Relaxed surfaces of Mn3N (Cmmm)

Miller indices refer to the conventional cell with roughly a = 4.0 Å, b = 11.7 Å, c = 3.9 Å. A slab's termination, or an adsorbate's site, needn't be the most stable one. Unless it was free, the lattice is the bulk crystal's, which may come from another functional.

A (010) slab (12 Mn and 4 N atoms, net moment 2.1 μB), relaxed in RPBE:
16
Lattice="3.8221 0 0 0 3.9753 0 0 0 24.1309" pbc="T T F"
N 0 0 7.056
Mn 0 1.988 7.144
Mn 1.911 0 7.27
Mn 0 0 9.096
Mn 1.911 1.988 9.18
N 0 0 11.043
Mn 1.911 0 11.024
Mn 0 1.988 11.017
Mn 0 0 13.114
N 0 1.988 13.088
Mn 1.911 1.988 13.106
Mn 1.911 0 14.951
Mn 0 1.988 15.035
Mn 1.911 1.988 16.86
Mn 0 0 16.987
N 0 1.988 17.075

A (010) slab with H added as an adsorbate (1 H, 24 Mn and 8 N atoms, net moment 5.9 μB), relaxed in RPBE with the first 22 atoms held:
33
Lattice="3.8221 3.9753 0 -3.8221 3.9753 0 0 0 24.1309" pbc="T T F"
N 0 0 5.806
N 0 3.975 5.806
Mn 0 1.988 5.894
Mn 0 5.963 5.894
Mn -1.911 3.975 6.02
Mn 1.911 3.975 6.02
Mn 0 0 7.846
Mn 0 3.975 7.846
Mn -1.911 1.988 7.93
Mn 1.911 1.988 7.93
N 0 0 9.793
Mn 0 1.988 9.767
Mn -1.911 3.975 9.774
N 0 3.975 9.793
Mn 1.911 3.975 9.774
Mn 0 5.963 9.767
N 0 1.988 11.838
N 0 5.963 11.838
Mn 0 0 11.864
Mn -1.911 1.988 11.856
Mn 1.911 1.988 11.856
Mn 0 3.975 11.864
Mn 0 1.988 13.784
Mn -1.91 3.975 13.805
Mn 1.911 3.975 13.754
Mn 0 5.963 13.784
Mn 1.911 2.081 15.553
Mn 1.911 5.87 15.553
N 0 1.988 15.803
Mn -3.728 3.976 15.785
Mn -0.094 3.975 15.784
H 1.91 3.976 15.822
N 0 5.963 15.802

A (010) slab with OH added as an adsorbate (1 H, 24 Mn, 8 N and 1 O atoms, net moment 4.1 μB), relaxed in RPBE with the first 22 atoms held:
34
Lattice="3.8221 3.9753 0 -3.8221 3.9753 0 0 0 24.1309" pbc="T T F"
N 0 0 5.806
N 0 3.975 5.806
Mn 0 1.988 5.894
Mn 0 5.963 5.894
Mn -1.911 3.975 6.02
Mn 1.911 3.975 6.02
Mn 0 0 7.846
Mn 0 3.975 7.846
Mn -1.911 1.988 7.93
Mn 1.911 1.988 7.93
N 0 0 9.793
Mn 0 1.988 9.767
Mn -1.911 3.975 9.774
N 0 3.975 9.793
Mn 1.911 3.975 9.774
Mn 0 5.963 9.767
N 0 1.988 11.838
N 0 5.963 11.838
Mn 0 0 11.864
Mn -1.911 1.988 11.856
Mn 1.911 1.988 11.856
Mn 0 3.975 11.864
Mn 1.911 3.921 13.738
Mn -1.909 4.026 13.706
Mn 0.062 1.928 13.796
Mn -0.057 6.067 13.81
Mn 1.881 5.973 15.517
Mn 0.056 4.033 15.582
N -0.074 2.125 15.74
Mn -1.952 5.899 15.848
N -0.021 6.002 15.829
Mn 0.008 0.047 16.014
O -2.502 4.74 17.438
H -1.837 4.136 17.809

A (010) slab with OH added as an adsorbate (1 H, 24 Mn, 8 N and 1 O atoms, net moment 4 μB), relaxed in RPBE with the first 22 atoms held:
34
Lattice="3.8221 3.9753 0 -3.8221 3.9753 0 0 0 24.1309" pbc="T T F"
N 0 0 5.806
N 0 3.975 5.806
Mn 0 1.988 5.894
Mn 0 5.963 5.894
Mn -1.911 3.975 6.02
Mn 1.911 3.975 6.02
Mn 0 0 7.846
Mn 0 3.975 7.846
Mn -1.911 1.988 7.93
Mn 1.911 1.988 7.93
N 0 0 9.793
Mn 0 1.988 9.767
Mn -1.911 3.975 9.774
N 0 3.975 9.793
Mn 1.911 3.975 9.774
Mn 0 5.963 9.767
N 0 1.988 11.838
N 0 5.963 11.838
Mn 0 0 11.864
Mn -1.911 1.988 11.856
Mn 1.911 1.988 11.856
Mn 0 3.975 11.864
Mn -1.911 3.972 13.665
Mn 0 1.987 13.827
Mn 1.911 3.98 13.769
Mn 0 5.962 13.827
N -0.001 1.986 15.819
Mn -1.911 2.25 15.773
Mn 0.253 3.974 15.842
Mn 3.57 3.974 15.842
Mn -1.911 5.7 15.774
N 0.001 5.962 15.819
O -1.911 3.975 17.103
H -1.911 3.973 18.077

A (010) slab (24 Mn and 8 N atoms, net moment 4.2 μB), relaxed in RPBE with the first 22 atoms held:
32
Lattice="3.8221 3.9753 0 -3.8221 3.9753 0 0 0 24.1309" pbc="T T F"
N 0 0 5.806
N 0 3.975 5.806
Mn 0 1.988 5.894
Mn 0 5.963 5.894
Mn -1.911 3.975 6.02
Mn 1.911 3.975 6.02
Mn 0 0 7.846
Mn 0 3.975 7.846
Mn -1.911 1.988 7.93
Mn 1.911 1.988 7.93
N 0 0 9.793
Mn 0 1.988 9.767
Mn -1.911 3.975 9.774
N 0 3.975 9.793
Mn 1.911 3.975 9.774
Mn 0 5.963 9.767
N 0 1.988 11.838
N 0 5.963 11.838
Mn 0 0 11.864
Mn -1.911 1.988 11.856
Mn 1.911 1.988 11.856
Mn 0 3.975 11.864
Mn -1.911 3.975 13.71
Mn 1.911 3.975 13.711
Mn 0.001 1.989 13.789
Mn -0.002 5.964 13.789
Mn -1.911 1.991 15.615
Mn -1.911 5.962 15.619
Mn 0.005 3.976 15.738
Mn 3.82 3.976 15.738
N 0 1.988 15.831
N 0.001 5.964 15.831
